Relaxed crystal structures

DyMoC2 (Pnma), relaxed in r2SCAN:
{"group": "Pnma", "cell": {"a": 5.696, "b": 3.385, "c": 10.751}, "sites": [["Dy", "4c", 0.0872, 0.25, 0.1378], ["Mo", "4c", 0.401, 0.25, 0.8898], ["C", "4c", 0.1577, 0.25, 0.7527], ["C", "4c", 0.222, 0.25, 0.4828]]}

DyMoC2 (Pnma), relaxed in PBEsol:
{"group": "Pnma", "cell": {"a": 5.645, "b": 3.357, "c": 10.666}, "sites": [["Dy", "4c", 0.0858, 0.25, 0.1377], ["Mo", "4c", 0.4035, 0.25, 0.8912], ["C", "4c", 0.1596, 0.25, 0.7522], ["C", "4c", 0.2237, 0.25, 0.4848]]}
